Relaxed point defects in Sr9O12NaTl5 (P31m)

Each is one defect in a periodic cell, named by the atoms that it adds and removes. Nearby atoms may have rearranged, and its site needn't be the most stable one. Unless it was free, the lattice is the bulk crystal's, which may come from another functional.

One interstitial Tl atom (Na3O36Sr27Tl16, charge +3), relaxed in r2SCAN+rVV10:
82
Lattice="9.3847 5.4183 0 0 10.8365 0 0 0 14.8888" pbc="T T T"
Sr 2.085 3.619 0.014
Sr 2.081 7.218 0.008
Sr 8.339 7.225 0.012
Sr 5.218 9.027 0.005
Sr 2.082 10.834 0.017
Sr 8.344 10.837 0.049
Sr 5.217 12.645 0.005
Sr 8.341 14.445 0.019
O 0.005 0.002 1.497
O 3.128 1.814 1.489
O -0.001 3.626 1.526
O 3.124 5.421 1.483
O 0.002 7.204 1.529
O 6.267 7.226 1.482
O 3.128 9.018 1.49
O 6.258 10.835 1.499
O 6.266 14.446 1.481
Sr 4.207 3.649 2.908
Sr 4.21 7.19 2.905
Sr 4.16 10.838 2.928
Sr 1.03 1.807 2.965
Sr 1.042 5.416 3.014
Sr 7.296 5.417 2.955
Sr 1.025 9.031 2.96
Sr 7.3 9.043 3.003
Sr 7.299 12.635 3
O 2.156 3.607 4.429
O 5.24 5.418 4.419
O 2.157 7.232 4.433
O 8.32 7.244 4.417
O 5.167 9.021 4.426
O 2.099 10.829 4.403
O 5.172 12.658 4.423
O 8.32 14.424 4.423
O 8.353 10.837 4.504
Na 9.223 5.418 5.502
Tl 3.214 1.988 5.621
Na 3.182 5.42 5.617
Tl 3.207 8.866 5.6
Na 6.239 10.842 5.636
Tl 6.281 3.663 5.871
Tl 6.279 7.176 5.867
Tl 9.358 8.989 5.895
Tl 9.354 12.68 5.898
Tl 2.229 10.838 7.354
Tl 4.127 3.575 8.933
Tl 0.992 5.416 8.939
Tl 7.262 5.42 8.925
Tl 4.123 7.255 8.943
Tl 7.307 9.079 8.952
Tl 7.309 12.615 8.955
Tl 0.949 1.867 9.192
Tl 0.943 8.946 9.186
Tl 4.343 10.826 9.252
O 2.026 3.534 10.441
O 5.216 5.417 10.374
O 8.36 7.271 10.44
O 8.373 10.836 10.448
O 2.03 7.29 10.458
O 5.21 9.055 10.498
O 2.08 10.84 10.523
O 5.203 12.618 10.485
O 8.354 14.411 10.455
Sr 6.247 3.613 11.898
Sr 3.119 5.415 11.883
Sr 6.252 7.218 11.903
Sr 9.372 5.418 11.968
Sr 3.119 9.034 11.976
Sr 9.37 9.047 11.972
Sr 6.293 10.837 11.981
Sr 3.121 12.636 11.974
Sr 9.37 12.62 11.973
O 4.168 3.632 13.348
O 4.17 7.203 13.347
O 1.034 1.806 13.396
O 1.052 5.414 13.381
O 7.289 5.414 13.358
O 1.029 9.032 13.395
O 7.296 9.024 13.391
O 4.182 10.836 13.395
O 7.296 12.651 13.393
Sr 5.218 5.418 14.85

One interstitial Tl atom (Na3O36Sr27Tl16, charge +1), relaxed in r2SCAN+rVV10:
82
Lattice="9.3847 5.4183 0 0 10.8365 0 0 0 14.8888" pbc="T T T"
Sr 2.083 3.607 0.002
Sr 2.082 7.227 -0.001
Sr 2.085 10.835 0.005
Sr 8.341 10.834 0.024
O 3.136 5.417 1.447
O 6.262 7.219 1.438
O 6.262 14.448 1.44
O 0.009 3.611 1.487
O 0.008 7.22 1.485
O 3.123 9.028 1.483
O 0.01 10.834 1.475
O 6.245 10.834 1.48
O 3.125 12.638 1.483
Sr 4.2 3.632 2.897
Sr 7.282 5.416 2.889
Sr 4.202 7.2 2.899
Sr 1.053 1.803 2.993
Sr 1.049 5.416 2.974
Sr 1.051 9.027 2.991
Sr 7.305 9.037 2.96
Sr 4.142 10.832 2.99
Sr 7.304 12.627 2.957
O 8.301 7.236 4.349
O 8.297 14.423 4.344
O 2.146 3.638 4.371
O 5.24 5.413 4.371
O 2.145 7.192 4.372
O 5.231 8.996 4.364
O 2.059 10.828 4.429
O 8.352 10.832 4.421
O 5.228 12.663 4.361
Na 9.065 5.406 5.398
Na 3.167 5.418 5.565
Na 6.257 10.831 5.589
Tl 3.345 2.143 5.763
Tl 6.303 3.645 5.819
Tl 6.305 7.174 5.825
Tl 3.34 8.703 5.758
Tl 9.369 9.02 5.855
Tl 9.367 12.645 5.854
Tl 1.878 10.845 7.05
Tl 4.172 3.633 8.977
Tl 1.053 5.418 8.998
Tl 7.32 5.418 8.969
Tl 4.171 7.197 8.977
Tl 7.275 9.074 8.965
Tl 7.286 12.623 8.965
Tl 0.951 2.01 9.122
Tl 0.958 8.832 9.121
Tl 4.181 10.831 9.099
O 5.258 5.421 10.468
O 2.082 7.195 10.549
O 8.307 7.284 10.491
O 5.187 9.047 10.463
O 2.097 10.834 10.477
O 8.36 10.839 10.463
O 5.189 12.628 10.46
O 8.316 14.402 10.503
O 2.08 3.647 10.551
Sr 3.115 1.806 11.928
Sr 3.141 5.418 11.932
Sr 9.383 5.42 11.899
Sr 6.25 7.234 11.91
Sr 3.115 9.028 11.934
Sr 6.26 10.835 11.924
Sr 6.25 14.44 11.913
Sr 9.372 9.054 11.959
Sr 9.374 12.62 11.96
O 1.036 1.799 13.381
O 4.173 3.603 13.384
O 1.04 5.417 13.411
O 7.305 5.419 13.364
O 4.175 7.231 13.387
O 1.033 9.038 13.383
O 7.291 9.043 13.392
O 4.174 10.837 13.377
O 7.293 12.628 13.389
Sr 5.22 5.414 14.841
Sr 8.351 7.226 14.882
Sr 5.209 9.041 14.885
Sr 5.208 12.631 14.884
Sr 8.349 14.446 14.88

One interstitial Tl atom (Na3O36Sr27Tl16, charge +2, atomic moments summing to 0.8 μB), relaxed in r2SCAN+rVV10:
82
Lattice="9.3847 5.4183 0 0 10.8365 0 0 0 14.8888" pbc="T T T"
Sr 2.083 10.831 0.009
Sr 8.339 10.833 0.026
O 6.261 7.221 1.447
O 6.266 14.448 1.448
O 3.121 1.804 1.488
O 0.01 3.615 1.501
O 3.131 5.419 1.453
O 0.005 7.215 1.501
O 3.126 9.026 1.49
O 0.012 10.835 1.487
O 6.244 10.834 1.487
Sr 4.206 3.642 2.89
Sr 7.29 5.418 2.908
Sr 4.208 7.191 2.891
Sr 1.047 1.803 2.992
Sr 1.049 5.417 2.986
Sr 1.047 9.029 2.985
Sr 7.304 9.038 2.969
Sr 4.143 10.837 2.974
Sr 7.303 12.63 2.969
O 2.156 3.634 4.392
O 5.246 5.414 4.386
O 2.157 7.201 4.397
O 8.31 7.241 4.376
O 5.213 9.003 4.38
O 5.215 12.666 4.379
O 8.309 14.425 4.375
O 2.07 10.826 4.479
O 8.354 10.833 4.453
Na 9.11 5.415 5.451
Na 3.184 5.419 5.587
Na 6.254 10.834 5.602
Tl 3.328 2.129 5.72
Tl 3.319 8.726 5.702
Tl 6.306 3.656 5.834
Tl 6.303 7.171 5.834
Tl 9.369 9.012 5.87
Tl 9.362 12.656 5.87
Tl 2.019 10.845 7.113
Tl 4.151 3.604 8.95
Tl 7.287 5.417 8.943
Tl 7.284 9.073 8.95
Tl 1.013 5.416 8.954
Tl 4.144 7.224 8.957
Tl 7.29 12.62 8.953
Tl 0.952 8.901 9.142
Tl 4.242 10.829 9.133
Tl 0.953 1.921 9.154
O 5.235 5.418 10.419
O 8.361 10.836 10.445
O 2.051 3.591 10.482
O 2.052 7.24 10.493
O 8.332 7.274 10.46
O 5.189 9.045 10.461
O 2.078 10.84 10.479
O 5.187 12.63 10.455
O 8.331 14.409 10.469
Sr 3.116 1.799 11.943
Sr 3.124 5.414 11.894
Sr 9.373 5.415 11.932
Sr 6.248 7.227 11.897
Sr 3.116 9.035 11.944
Sr 6.268 10.835 11.931
Sr 6.25 14.443 11.898
Sr 9.366 9.051 11.958
Sr 9.363 12.62 11.956
O 1.032 1.801 13.382
O 4.168 3.614 13.353
O 1.043 5.418 13.388
O 7.295 5.418 13.354
O 4.166 7.218 13.355
O 1.031 9.032 13.379
O 7.289 9.034 13.382
O 4.176 10.838 13.376
O 7.287 12.635 13.384
Sr 5.216 5.414 14.833
Sr 2.084 3.612 14.886
Sr 2.079 7.225 14.887
Sr 8.344 7.227 14.887
Sr 5.211 9.037 14.881
Sr 5.208 12.636 14.885
Sr 8.347 14.444 14.885

O in place of one Na atom (Na2O37Sr27Tl15, charge +1, atomic moments summing to 1.7 μB), relaxed in r2SCAN+rVV10:
81
Lattice="9.3847 5.4183 0 0 10.8365 0 0 0 14.8888" pbc="T T T"
Sr 2.072 3.598 0.033
Sr 5.217 5.411 0.028
Sr 2.072 7.23 0.025
Sr 8.338 7.212 0.01
Sr 2.07 10.83 0.029
Sr 8.338 14.45 0.014
O 6.242 10.828 1.409
O 6.242 3.61 1.514
O 3.129 5.408 1.515
O 9.368 5.415 1.509
O 6.245 7.208 1.499
O 3.143 9.022 1.493
O 9.379 9.021 1.497
O 3.139 12.638 1.507
O 9.373 12.634 1.5
Sr 7.281 9.056 2.901
Sr 4.254 10.827 2.915
Sr 7.284 12.584 2.929
Sr 4.149 3.593 3.013
Sr 1.038 5.421 3.005
Sr 4.151 7.23 2.995
Sr 0.997 1.755 3.098
Sr 7.367 5.412 3.077
Sr 0.996 9.053 3.101
O 2.38 10.832 4.249
O 2.088 7.218 4.448
O 8.156 7.411 4.44
O 8.337 10.785 4.444
O 8.127 14.265 4.412
O 2.04 3.607 4.499
O 5.234 5.416 4.522
O 5.248 8.996 4.455
O 5.234 12.65 4.467
O 1.021 10.814 4.858
Na 6.261 10.818 5.64
Na 3.095 5.423 5.672
Tl 6.262 7.269 5.775
Tl 9.328 9.011 5.805
Tl 6.286 14.388 5.782
Tl 3.087 8.975 5.945
Tl 9.36 12.679 5.904
Tl 3.116 1.806 5.972
Tl 1.006 1.801 8.928
Tl 1.039 5.41 8.947
Tl 7.299 5.426 8.903
Tl 7.276 9.022 8.945
Tl 1.02 9.053 8.898
Tl 4.157 3.628 8.968
Tl 4.168 7.198 8.976
Tl 4.152 10.842 8.961
Tl 7.269 12.665 8.959
O 2.078 3.606 10.437
O 5.213 5.422 10.437
O 2.094 7.211 10.42
O 8.304 7.25 10.426
O 5.191 8.982 10.435
O 8.351 10.842 10.407
O 2.1 10.855 10.436
O 5.19 12.685 10.445
O 8.297 14.431 10.421
Sr 3.107 1.806 11.899
Sr 6.247 3.618 11.904
Sr 3.118 5.414 11.91
Sr 9.378 5.417 11.883
Sr 6.245 7.212 11.908
Sr 3.109 9.024 11.886
Sr 9.382 9.021 11.888
Sr 6.242 10.836 11.868
Sr 9.381 12.648 11.873
O 1.029 1.799 13.377
O 4.156 3.616 13.379
O 1.036 5.419 13.366
O 7.302 5.414 13.376
O 4.152 7.215 13.376
O 1.03 9.03 13.366
O 7.293 9.037 13.352
O 4.167 10.832 13.357
O 7.296 12.632 13.355
Sr 5.202 9.007 14.846
Sr 8.351 10.83 14.854
Sr 5.202 12.655 14.859

O in place of one Na atom (Na2O37Sr27Tl15, charge +3, atomic moments summing to 1.6 μB), loosely relaxed in r2SCAN+rVV10:
81
Lattice="9.3847 5.4183 0 0 10.8365 0 0 0 14.8888" pbc="T T T"
Sr 5.218 5.413 0.022
Sr 2.066 7.228 0.013
Sr 8.327 14.466 0.007
O 3.104 1.799 1.534
O 6.252 3.614 1.545
O 3.12 5.415 1.547
O 9.377 5.417 1.536
O 3.118 9.019 1.548
O 9.37 9.042 1.515
O 6.221 10.844 1.459
O 9.365 12.647 1.536
O 6.244 7.203 1.56
Sr 7.24 9.062 2.947
Sr 4.224 10.831 2.934
Sr 7.263 12.605 2.925
Sr 0.999 1.821 2.994
Sr 4.156 3.596 2.994
Sr 1.033 5.426 2.978
Sr 4.176 7.215 3.032
Sr 7.377 5.427 3.113
Sr 0.999 9.037 3.055
O 8.257 7.447 4.416
O 2.022 3.615 4.522
O 5.24 5.321 4.533
O 5.176 9.034 4.478
O 2.329 10.709 4.481
O 5.224 12.661 4.508
O 8.18 14.208 4.523
O 2.043 7.215 4.582
O 8.382 10.828 4.582
O 0.956 10.9 4.819
Na 3.115 5.385 5.732
Na 6.243 10.819 5.694
Tl 9.383 8.942 5.767
Tl 9.37 12.653 5.829
Tl 6.228 14.389 5.782
Tl 6.339 7.213 5.941
Tl 3.149 1.858 6.033
Tl 3.286 8.877 6.001
Tl 0.986 1.822 8.899
Tl 4.169 3.649 8.948
Tl 1.027 5.443 8.938
Tl 7.296 5.415 8.899
Tl 7.286 9.049 8.915
Tl 1.007 9.054 8.884
Tl 4.154 10.852 8.929
Tl 7.283 12.663 8.929
Tl 4.144 7.226 8.979
O 2.068 3.642 10.386
O 5.183 5.448 10.399
O 2.074 7.224 10.385
O 8.302 7.258 10.393
O 5.174 8.997 10.389
O 2.087 10.853 10.37
O 8.358 10.88 10.386
O 5.208 12.687 10.39
O 8.308 14.406 10.395
Sr 3.11 1.815 11.863
Sr 6.235 3.633 11.884
Sr 3.111 5.432 11.908
Sr 9.365 5.418 11.854
Sr 0.001 7.235 11.888
Sr 6.235 7.221 11.888
Sr 3.098 9.031 11.878
Sr 9.37 9.039 11.872
Sr 6.234 10.842 11.866
O 1.024 1.804 13.35
O 7.284 9.039 13.346
O 4.152 10.841 13.346
O 4.147 3.618 13.362
O 1.029 5.419 13.368
O 7.298 5.424 13.363
O 4.149 7.231 13.383
O 1.024 9.046 13.368
O 7.281 12.651 13.351
Sr 8.336 10.833 14.845
Sr 5.191 12.658 14.843
Sr 2.066 3.619 14.873
Sr 8.32 7.221 14.887
Sr 5.198 9.019 14.855
Sr 2.062 10.832 14.887

O in place of one Na atom (Na2O37Sr27Tl15, charge -1), loosely relaxed in r2SCAN+rVV10:
81
Lattice="9.3847 5.4183 0 0 10.8365 0 0 0 14.8888" pbc="T T T"
Sr 2.068 3.604 0.04
Sr 5.206 5.418 0.034
Sr 2.071 7.228 0.039
Sr 8.337 7.214 0.038
Sr 2.061 10.839 0.037
Sr 8.331 14.456 0.033
O 6.234 10.834 1.373
O 3.127 1.809 1.465
O 6.237 3.615 1.46
O 3.111 5.414 1.487
O 9.375 5.413 1.499
O 6.237 7.222 1.458
O 3.125 9.026 1.464
O 9.377 9.038 1.479
O 9.38 12.637 1.481
Sr 7.261 9.069 2.937
Sr 4.251 10.835 2.884
Sr 7.263 12.601 2.932
Sr 4.171 3.602 3.005
Sr 1.025 5.417 3.032
Sr 4.169 7.228 3.001
Sr 0.982 1.769 3.117
Sr 7.353 5.416 3.118
Sr 0.984 9.059 3.117
O 8.176 7.406 4.344
O 2.391 10.832 4.254
O 8.176 14.264 4.348
O 2.091 3.602 4.442
O 5.206 5.414 4.412
O 2.091 7.226 4.444
O 5.201 9.042 4.381
O 8.312 10.833 4.39
O 5.201 12.625 4.387
O 1.026 10.835 4.871
Na 3.127 5.412 5.625
Na 6.238 10.833 5.579
Tl 6.288 7.241 5.846
Tl 6.29 14.42 5.847
Tl 3.162 1.854 5.912
Tl 3.173 8.971 5.911
Tl 9.306 8.977 5.864
Tl 9.303 12.688 5.864
Tl 1.026 1.804 8.935
Tl 7.289 5.418 8.929
Tl 1.024 9.038 8.935
Tl 4.146 3.624 8.995
Tl 1.03 5.414 8.978
Tl 4.149 7.214 8.995
Tl 7.284 9.026 8.975
Tl 4.148 10.835 8.988
Tl 7.287 12.652 8.972
O 2.067 3.607 10.495
O 5.205 5.419 10.481
O 2.066 7.233 10.491
O 8.312 7.255 10.47
O 5.182 9.003 10.487
O 2.103 10.838 10.477
O 8.357 10.839 10.482
O 5.181 12.675 10.483
O 8.314 14.425 10.472
Sr 3.104 1.81 11.915
Sr 6.246 3.624 11.913
Sr 3.11 5.416 11.928
Sr 9.37 5.418 11.895
Sr 6.247 7.214 11.909
Sr 3.101 9.029 11.914
Sr 9.377 9.027 11.911
Sr 6.243 10.836 11.894
Sr 9.377 12.649 11.914
O 1.022 1.798 13.385
O 4.154 3.618 13.381
O 1.032 5.418 13.389
O 7.298 5.42 13.386
O 4.155 7.219 13.378
O 1.023 9.04 13.389
O 7.288 9.028 13.372
O 4.158 10.836 13.368
O 7.288 12.642 13.368
Sr 5.196 9.013 14.858
Sr 8.342 10.839 14.876
Sr 5.2 12.66 14.86

O in place of one Na atom (Na2O37Sr27Tl15, charge -3), loosely relaxed in r2SCAN+rVV10:
81
Lattice="9.3847 5.4183 0 0 10.8365 0 0 0 14.8888" pbc="T T T"
Sr 2.066 3.583 0.022
Sr 5.203 5.419 0.025
Sr 2.091 7.212 0.027
Sr 8.357 7.209 0.021
Sr 2.066 10.841 0.026
O 6.254 10.823 1.323
O 6.233 3.639 1.382
O 0.036 7.216 1.383
O 6.247 7.224 1.424
O 3.135 9.019 1.425
O 9.379 9.019 1.435
O 3.124 12.634 1.433
O 3.116 5.394 1.454
O 9.372 16.234 1.469
Sr 7.307 12.655 2.818
Sr 4.23 10.854 2.948
Sr 4.134 3.556 3.026
Sr 1.014 5.355 3.026
Sr 7.298 5.393 3.042
Sr 4.173 7.223 2.985
Sr 1.025 9.017 3.041
Sr 7.286 9.088 2.951
Sr 0.988 1.706 3.21
O 8.28 10.957 4.206
O 5.351 12.649 4.206
O 8.159 7.318 4.258
O 2.263 10.724 4.257
O 8.273 14.327 4.258
O 2.067 3.575 4.414
O 5.178 5.393 4.37
O 2.084 7.18 4.368
O 5.215 9.029 4.367
Na 6.284 10.886 5.49
Na 3.094 5.358 5.596
Tl 6.303 7.194 5.813
Tl 3.081 9.06 5.813
Tl 9.279 12.59 5.759
Tl 6.268 14.329 5.76
Tl 9.283 8.783 6.035
Tl 2.967 12.435 6.035
O 0.782 1.351 6.668
Tl 1.013 1.752 8.913
Tl 7.296 5.422 8.883
Tl 1.05 9.03 8.886
Tl 7.299 12.64 8.943
Tl 4.124 3.635 8.997
Tl 1.088 5.385 8.999
Tl 4.161 7.202 8.996
Tl 7.271 8.979 8.983
Tl 4.14 10.784 8.984
O 5.209 5.425 10.503
O 2.095 7.223 10.502
O 8.183 7.222 10.498
O 5.189 8.985 10.517
O 2.162 10.696 10.501
O 8.368 10.823 10.473
O 5.19 12.658 10.471
O 8.314 14.399 10.462
O 2.187 3.786 10.588
Sr 3.098 1.812 11.849
Sr 9.378 16.243 11.832
Sr 0.022 3.587 11.852
Sr 6.245 3.616 11.879
Sr 0.01 7.217 11.878
Sr 6.242 7.207 11.932
Sr 3.122 9.007 11.93
Sr 6.25 10.827 11.879
Sr 3.149 5.45 11.963
O 1.031 1.78 13.342
O 7.298 12.636 13.336
O 4.169 3.601 13.378
O 1.037 5.412 13.375
O 7.31 5.402 13.369
O 4.175 7.231 13.416
O 1.027 9.031 13.369
O 7.31 9.028 13.357
O 4.162 10.843 13.357
Sr 8.358 10.826 14.844
Sr 5.201 12.647 14.844
Sr 5.208 9.02 14.869
Sr 8.345 14.451 14.864

O in place of one Na atom (Na2O37Sr27Tl15, charge +2, atomic moments summing to 0.8 μB), loosely relaxed in r2SCAN+rVV10:
81
Lattice="9.3847 5.4183 0 0 10.8365 0 0 0 14.8888" pbc="T T T"
Sr 2.075 3.601 0.008
Sr 5.21 5.415 0.022
Sr 2.075 7.218 0.01
Sr 8.34 7.214 0.008
Sr 2.07 10.838 0.014
O 6.241 10.834 1.431
O 6.251 3.625 1.522
O 3.124 5.42 1.535
O 0.003 7.226 1.505
O 6.24 7.213 1.543
O 3.14 9.016 1.527
O 9.376 9.024 1.503
O 3.146 12.638 1.505
O 9.368 16.242 1.51
Sr 7.294 9.08 2.93
Sr 4.258 10.836 2.922
Sr 7.286 12.609 2.885
Sr 4.142 3.598 2.995
Sr 1.035 5.386 2.988
Sr 4.149 7.226 3.011
Sr 0.989 1.76 3.103
Sr 7.376 5.405 3.085
Sr 1.009 9.066 3.063
O 2.377 10.829 4.253
O 8.118 7.392 4.431
O 2.081 3.595 4.462
O 2 7.206 4.532
O 5.239 8.996 4.492
O 8.345 10.889 4.491
O 5.251 12.684 4.489
O 8.152 14.226 4.503
O 5.245 5.405 4.575
O 1.014 10.808 4.845
Na 3.08 5.391 5.704
Na 6.253 10.842 5.665
Tl 9.335 12.622 5.738
Tl 6.277 7.286 5.761
Tl 6.232 14.384 5.779
Tl 9.382 8.947 5.921
Tl 3.063 1.838 5.958
Tl 3.061 9.042 6
Tl 1.022 1.799 8.912
Tl 1.048 5.429 8.944
Tl 7.291 5.416 8.906
Tl 1.016 9.023 8.91
Tl 7.27 9.006 8.944
Tl 7.287 12.65 8.93
Tl 4.169 3.63 8.954
Tl 4.165 7.201 8.972
Tl 4.151 10.825 8.958
O 2.091 3.623 10.415
O 5.21 5.419 10.42
O 2.097 7.23 10.43
O 8.309 7.23 10.406
O 5.186 8.982 10.429
O 2.091 10.82 10.411
O 8.34 10.85 10.392
O 5.214 12.68 10.407
O 8.305 14.424 10.4
Sr 3.117 1.799 11.875
Sr 6.248 3.626 11.897
Sr 3.127 5.413 11.912
Sr 0.002 7.225 11.88
Sr 6.251 7.208 11.896
Sr 3.116 9.033 11.894
Sr 9.378 9.025 11.864
Sr 6.238 10.825 11.87
Sr 9.374 16.246 11.882
O 7.297 12.634 13.341
O 1.033 1.805 13.358
O 4.157 3.604 13.371
O 1.035 5.409 13.357
O 7.302 5.418 13.38
O 4.161 7.222 13.381
O 1.033 9.031 13.373
O 7.301 9.03 13.352
O 4.165 10.841 13.366
Sr 8.349 10.837 14.844
Sr 5.212 12.656 14.839
Sr 5.208 9.012 14.851
Sr 8.337 14.448 14.88

O in place of one Na atom (Na2O37Sr27Tl15, charge +4, atomic moments summing to 2.5 μB), loosely relaxed in r2SCAN+rVV10:
81
Lattice="9.3847 5.4183 0 0 10.8365 0 0 0 14.8888" pbc="T T T"
Sr 5.214 5.423 0.024
Sr 2.069 7.232 -0.001
Sr 8.332 14.458 0
O -0.001 0.006 1.531
O 9.367 9.034 1.525
O 6.213 10.831 1.479
O 9.373 12.642 1.533
O 6.245 3.621 1.567
O 3.124 5.417 1.552
O 6.252 7.21 1.57
O 3.123 9.027 1.561
O 3.114 12.629 1.578
Sr 7.265 9.065 2.927
Sr 7.269 12.601 2.915
Sr 1.001 1.827 2.993
Sr 4.156 3.608 3.017
Sr 1.042 5.421 2.972
Sr 4.163 7.22 3.008
Sr 1.001 9.041 3.035
Sr 4.232 10.828 2.958
Sr 7.393 5.405 3.092
O 2.017 3.616 4.525
O 8.195 7.438 4.487
O 2.325 10.705 4.511
O 5.232 12.669 4.533
O 8.187 14.202 4.529
O 5.277 5.403 4.61
O 2.036 7.217 4.583
O 5.226 8.969 4.553
O 8.383 10.835 4.577
O 0.942 10.881 4.821
Na 6.268 10.821 5.721
Tl 0.008 3.574 5.79
Na 3.107 5.389 5.751
Tl 6.315 7.236 5.833
Tl 9.377 12.649 5.825
Tl 6.27 14.369 5.826
Tl 3.145 1.881 6.05
Tl 3.237 8.854 6.033
Tl 0.999 1.825 8.89
Tl 4.158 3.652 8.94
Tl 1.04 5.432 8.914
Tl 7.27 5.43 8.879
Tl 7.275 9.018 8.898
Tl 1.005 9.063 8.873
Tl 4.144 10.849 8.934
Tl 7.262 12.67 8.918
Tl 4.139 7.207 8.979
O 8.346 10.853 10.334
O 2.07 3.651 10.371
O 5.19 5.452 10.377
O 2.081 7.224 10.368
O 8.28 7.252 10.36
O 5.188 8.986 10.359
O 2.092 10.849 10.364
O 5.198 12.688 10.371
O 8.289 14.435 10.356
Sr 3.102 1.816 11.87
Sr 6.233 3.631 11.886
Sr 3.111 5.424 11.91
Sr 9.367 5.427 11.862
Sr 6.241 7.22 11.896
Sr 3.1 9.038 11.871
Sr 9.366 9.033 11.865
Sr 6.242 10.842 11.862
Sr 9.368 12.647 11.872
O 1.023 9.037 13.347
O 7.282 9.041 13.344
O 4.161 10.842 13.341
O 7.279 12.649 13.342
O 1.027 1.814 13.354
O 4.151 3.615 13.374
O 1.025 5.42 13.358
O 7.293 5.418 13.364
O 4.148 7.235 13.369
Sr 8.329 10.842 14.842
Sr 2.074 3.615 14.886
Sr 8.325 7.214 14.879
Sr 5.194 9.021 14.853
Sr 2.068 10.834 14.882
Sr 5.194 12.651 14.852

O in place of one Na atom (Na2O37Sr27Tl15, charge -2, atomic moments summing to 0.9 μB), loosely relaxed in r2SCAN+rVV10:
81
Lattice="9.3847 5.4183 0 0 10.8365 0 0 0 14.8888" pbc="T T T"
Sr 2.074 3.59 0.026
Sr 5.21 5.414 0.009
Sr 2.085 7.219 0.008
Sr 8.344 7.207 0.016
Sr 2.072 10.829 0.016
O 6.25 10.821 1.339
O 6.235 3.626 1.397
O 0.026 7.212 1.397
O 6.246 7.217 1.432
O 3.128 9.016 1.433
O 9.379 9.014 1.439
O 3.119 12.629 1.439
O 3.119 5.401 1.451
O 9.373 16.232 1.463
Sr 7.296 12.633 2.852
Sr 4.141 3.56 3.024
Sr 1.014 5.366 3.023
Sr 4.168 7.217 2.981
Sr 7.283 9.071 2.957
Sr 4.215 10.842 2.956
Sr 1.003 1.734 3.1
Sr 7.309 5.392 3.053
Sr 1.017 9.025 3.054
O 8.222 7.314 4.296
O 2.226 10.777 4.298
O 8.285 10.922 4.259
O 5.32 12.633 4.26
O 8.262 14.309 4.284
O 2.05 3.549 4.421
O 5.185 5.391 4.379
O 2.08 7.185 4.378
O 5.208 9.019 4.37
Na 6.275 10.859 5.504
Na 3.093 5.357 5.596
Tl 6.289 7.191 5.821
Tl 3.086 9.041 5.822
Tl 9.281 12.589 5.777
Tl 6.264 14.33 5.778
Tl 9.321 8.758 6.003
Tl 2.923 12.452 6.006
O 0.643 1.11 7.053
Tl 7.355 5.416 8.802
Tl 1.018 9.074 8.808
Tl 7.292 9.022 8.948
Tl 4.167 10.826 8.948
Tl 7.311 12.658 8.942
Tl 4.178 3.64 8.959
Tl 1.067 5.436 8.96
Tl 4.161 7.203 8.981
Tl 1.062 1.839 9.062
O 8.329 7.238 10.436
O 2.103 10.83 10.438
O 8.321 14.408 10.443
O 2.127 3.684 10.539
O 5.202 5.421 10.485
O 2.094 7.214 10.486
O 5.2 9.005 10.482
O 8.372 10.827 10.461
O 5.193 12.663 10.46
Sr 3.123 1.812 11.894
Sr 0.008 3.61 11.896
Sr 6.25 3.622 11.874
Sr 3.14 5.437 11.926
Sr 0.012 7.222 11.875
Sr 6.26 7.208 11.877
Sr 3.114 9.023 11.877
Sr 6.256 10.832 11.88
Sr 9.374 16.234 11.861
O 7.307 9.02 13.345
O 4.16 10.837 13.343
O 7.297 12.637 13.34
O 1.032 1.784 13.352
O 4.163 3.606 13.368
O 1.044 5.408 13.368
O 7.312 5.413 13.351
O 4.176 7.231 13.362
O 1.033 9.039 13.351
Sr 5.206 9.017 14.858
Sr 8.354 10.828 14.852
Sr 5.201 12.646 14.852
Sr 8.342 14.447 14.872

O in place of one Sr atom (Na3O37Sr26Tl15, charge -2), loosely relaxed in r2SCAN+rVV10:
81
Lattice="9.3847 5.4183 0 0 10.8365 0 0 0 14.8888" pbc="T T T"
Sr 2.099 7.247 0.017
Sr 5.186 9.036 0.014
Sr 2.156 10.714 0.107
O -0.001 3.614 1.444
O 6.248 3.625 1.449
O 3.132 5.403 1.465
O 6.261 7.213 1.464
O 0.003 10.819 1.484
O 6.244 10.853 1.485
O 3.14 12.63 1.489
O 9.374 12.658 1.485
O 3.136 9.014 1.585
Sr 1.042 1.807 2.937
Sr 4.164 3.604 2.947
Sr 1.036 5.419 2.942
Sr 7.305 5.424 2.944
Sr 7.301 9.029 2.939
Sr 7.299 12.647 2.94
Sr 4.18 7.214 2.994
Sr 1.031 9.016 3.017
Sr 4.181 10.842 3.02
O 2.077 3.616 4.375
O 5.207 5.421 4.378
O 2.088 7.195 4.411
O 8.345 7.228 4.377
O 5.234 9.027 4.408
O 2.069 10.844 4.412
O 8.338 10.831 4.372
O 5.212 12.627 4.393
O 8.349 14.455 4.385
Na 3.129 5.39 5.596
Na 9.362 5.433 5.598
Na 6.284 10.838 5.601
Tl 9.383 9.031 5.835
Tl 6.256 14.447 5.844
Tl 3.115 1.82 5.854
Tl 6.269 7.214 5.853
Tl 3.13 9.022 5.868
Tl 9.366 12.629 5.855
Tl 4.21 3.662 8.906
Tl 7.252 5.4 8.904
Tl 7.263 12.7 8.938
Tl 0.989 1.917 8.983
Tl 0.982 5.402 8.981
Tl 4.164 7.238 8.997
Tl 1.002 9.065 8.994
Tl 7.337 9.066 8.974
Tl 4.16 10.883 8.995
O 2.263 3.643 10.228
O 8.181 7.124 10.223
O 8.269 11.015 10.304
O 5.204 5.478 10.494
O 2.058 7.286 10.452
O 5.181 9.045 10.455
O 2.087 10.869 10.466
O 5.157 12.68 10.489
O 8.354 14.477 10.501
Sr 3.023 1.883 11.864
Sr 6.242 3.648 11.873
Sr 3.018 5.405 11.872
Sr 9.366 5.551 11.851
Sr -0.001 7.18 11.895
Sr 6.317 7.312 11.882
Sr 3.108 9.064 11.919
Sr 6.301 10.81 11.883
O 0.621 2.523 12.823
O 4.139 3.627 13.359
O 7.309 5.453 13.363
O 4.158 7.24 13.37
O 1.041 9.055 13.39
O 4.16 10.849 13.387
O 7.281 12.661 13.358
O 1.121 5.625 13.497
O 7.078 9.077 13.498
O 1.238 1.458 13.655
Sr 2.015 3.643 14.764
Sr 5.197 5.438 14.833
Sr 8.352 7.304 14.763
Sr 8.361 10.802 14.758
Sr 5.2 12.641 14.846
Sr 8.35 14.463 14.842
